Relaxed structures: I4/m Nb5Se4(100) on Fm-3m CaF2(111)

2 cells of Nb5Se4(100) on 5 of CaF2(111), with [001] along [1-21]; the film is strained by −3.1% and −3.5% in the plane and +3.5% along its normal. The learned potential PET-MAD placed the film on the substrate, for up to three pairs of terminations. DFT then relaxed up to 6 Å on each side of the interface, with the rest of the substrate held and the rest of the film rigid, and the same atoms of each slab alone.

The interface (30 Ca, 60 F, 30 Nb and 24 Se atoms), relaxed in r2SCAN+rVV10:
144
Lattice="0 6.6465 0 -9.5934 -3.3233 0 0 0 50.4" pbc="T T F"
F -9.589 -3.321 7.372
F -7.67 0.002 7.372
F -3.833 0.002 7.372
F -5.752 3.325 7.372
F -1.914 3.325 7.372
Ca -7.673 -2.217 8.181
Ca -9.591 1.106 8.181
Ca -5.754 1.106 8.181
Ca -1.917 1.106 8.181
Ca -3.835 4.429 8.181
F -9.589 -1.108 8.972
F -5.752 -1.108 8.972
F -7.67 2.216 8.972
F -3.833 2.216 8.972
F -1.914 5.539 8.972
F -7.674 -2.216 10.514
F -5.756 1.107 10.514
F -1.918 1.107 10.514
F -3.837 4.43 10.514
F 0 4.43 10.514
Ca -5.76 -1.108 11.298
Ca -7.678 2.215 11.298
Ca -3.841 2.215 11.298
Ca -0.004 2.215 11.298
Ca -1.922 5.538 11.298
F -7.675 -0.002 12.086
F -3.837 -0.002 12.086
F -5.756 3.322 12.086
F -1.919 3.322 12.086
F 0 6.645 12.086
F -5.756 -1.108 13.658
F -7.675 2.215 13.658
F -3.837 2.216 13.658
F 0 2.215 13.658
F -1.919 5.539 13.658
Ca -7.675 0 14.441
Ca -3.837 0 14.441
Ca 0 0 14.441
Ca -5.756 3.323 14.441
Ca -1.919 3.323 14.441
F -7.675 -2.216 15.224
F -5.756 1.108 15.224
F -1.919 1.108 15.224
F -3.837 4.431 15.224
F 0 4.431 15.224
F -7.675 0 16.791
F -3.837 0 16.791
F 0 0 16.791
F -5.756 3.323 16.791
F -1.919 3.323 16.791
Ca -7.675 -2.216 17.574
Ca -5.756 1.108 17.574
Ca -1.919 1.108 17.574
Ca -3.837 4.431 17.574
Ca 0 4.431 17.574
F -5.756 -1.108 18.358
F -7.675 2.215 18.358
F -3.837 2.216 18.358
F 0 2.215 18.358
F -1.919 5.539 18.358
F -7.684 -2.234 19.913
F -9.588 1.095 19.929
F -5.747 1.131 19.923
F -1.911 1.089 19.919
F -3.847 4.451 19.917
Ca -5.731 -1.076 20.711
Ca -7.667 2.197 20.698
Ca -3.836 2.238 20.7
Ca -0.004 2.197 20.689
Ca -1.933 5.515 20.71
F -7.625 -0.054 21.471
F -3.81 0.061 21.497
F -9.59 3.252 21.522
F -1.956 3.301 21.47
F -5.786 3.397 21.478
F -0.02 2.304 22.926
F -7.514 2.027 23.041
F -3.965 2.319 23.081
F -2.042 5.428 23.058
F -5.595 -1.012 23.186
Ca -7.753 -0.106 23.817
Ca -5.854 3.383 23.788
Ca -0.045 6.503 23.796
Ca -3.691 0.18 23.886
Ca -1.845 3.292 23.911
F -7.831 -2.3 24.214
F -1.737 1.116 24.374
F -9.55 1.066 24.613
F -3.281 3.009 25.58
F -3.081 -0.809 25.711
Se -5.877 1.162 26.124
Se -5.865 4.535 26.401
Nb -4.051 -0.486 27.583
Nb -4.05 2.844 27.565
Nb -6.609 -0.391 28.207
Nb -6.589 2.773 28.193
Se -2.258 1.185 28.757
Se -2.282 4.498 28.768
Nb -4.913 1.189 29.631
Nb -4.923 4.508 29.615
Se -7.676 -2.137 29.988
Se -7.703 1.192 30.047
Nb -2.971 -0.464 30.77
Nb -2.97 2.833 30.778
Nb -6.21 -0.472 31.496
Nb -6.205 2.842 31.498
Se -0.631 2.841 31.758
Se -0.633 6.17 31.756
Se -4.333 1.184 32.377
Se -4.327 4.509 32.358
Nb -8.395 -2.138 32.629
Nb -8.402 1.186 32.643
Nb -1.97 1.183 33.349
Nb -1.97 4.506 33.349
Se -6.857 -0.473 34.044
Se -6.857 2.85 34.044
Nb -0.056 2.846 34.629
Nb -0.056 6.169 34.629
Se -2.844 -0.486 35.219
Se -2.844 2.838 35.219
Nb -7.734 -2.14 35.912
Nb -7.734 1.184 35.912
Nb -1.304 1.181 36.629
Nb -1.304 4.504 36.629
Se -5.342 1.183 36.85
Se -5.342 4.506 36.85
Se -9.104 -0.48 37.496
Se -9.104 2.843 37.496
Nb -3.495 -0.479 37.743
Nb -3.495 2.845 37.743
Nb -6.742 -0.477 38.422
Nb -6.742 2.846 38.422
Se -2.063 1.182 39.272
Se -2.063 4.505 39.272
Nb -4.804 1.188 39.591
Nb -4.804 4.511 39.591
Se -7.399 -2.142 40.412
Se -7.399 1.182 40.412
Nb -3.146 -0.477 41.122
Nb -3.146 2.846 41.122
Nb -5.632 -0.481 41.667
Nb -5.632 2.842 41.667
Se -4.01 1.181 43.052
Se -4.01 4.505 43.052

The strained slab of I4/m Nb5Se4(100) alone (30 Nb and 24 Se atoms), relaxed in r2SCAN+rVV10:
54
Lattice="0 6.6465 0 -9.5934 -3.3233 0 0 0 30.24" pbc="T T F"
Se -6 -2.024 6.716
Se -6 1.299 6.716
Nb -4.394 -0.361 8.111
Nb -4.394 2.962 8.111
Nb -6.859 -0.363 8.643
Nb -6.859 2.961 8.643
Se -2.582 1.3 9.287
Se -2.583 4.622 9.287
Nb -5.228 1.299 10.133
Nb -5.228 4.622 10.133
Se -7.992 -2.023 10.479
Se -7.992 1.301 10.479
Nb -3.289 -0.362 11.28
Nb -3.289 2.961 11.28
Nb -6.546 -0.362 11.987
Nb -6.546 2.961 11.987
Se -0.948 2.959 12.253
Se -0.948 6.282 12.253
Se -4.662 1.3 12.867
Se -4.662 4.623 12.867
Nb -8.715 -2.024 13.122
Nb -8.715 1.3 13.122
Nb -2.295 1.299 13.839
Nb -2.295 4.622 13.839
Se -7.182 -0.357 14.535
Se -7.182 2.966 14.535
Nb -0.381 2.962 15.119
Nb -0.381 6.285 15.119
Se -3.169 -0.37 15.71
Se -3.169 2.954 15.71
Nb -8.059 -2.023 16.403
Nb -8.059 1.3 16.403
Nb -1.629 1.297 17.12
Nb -1.629 4.62 17.12
Se -5.667 1.299 17.341
Se -5.667 4.622 17.341
Se -9.429 -0.364 17.986
Se -9.429 2.959 17.986
Nb -3.82 -0.362 18.234
Nb -3.82 2.961 18.234
Nb -7.067 -0.361 18.913
Nb -7.067 2.962 18.913
Se -2.388 1.298 19.763
Se -2.388 4.621 19.763
Nb -5.129 1.304 20.082
Nb -5.129 4.627 20.082
Se -7.724 -2.026 20.902
Se -7.724 1.298 20.902
Nb -3.471 -0.361 21.613
Nb -3.471 2.962 21.613
Nb -5.957 -0.365 22.157
Nb -5.957 2.958 22.157
Se -4.335 1.298 23.543
Se -4.335 4.621 23.543
